Relaxed structures from a DFT study of the gas-phase reaction HfI4 + Si(OH)(OSiH3)3 → Hf(OH)I3 + SiI(OSiH3)3; second reactant: a molecular model of a lone silanol, surface modeled: silica

They can include metastable forms and fragments. Learned potentials proposed many of the starting structures.

A free molecule (1 H, 1 Hf, 3 I and 1 O atoms, singlet), relaxed in ωB97X-D3(BJ):
6
pbc="F F F"
Hf -0.008 -0.287 -0.196
I -2.061 -0.159 -1.887
I -0.282 -2.406 1.393
I 2.273 -0.477 -1.557
O 0.028 1.27 0.854
H 0.049 2.06 1.392
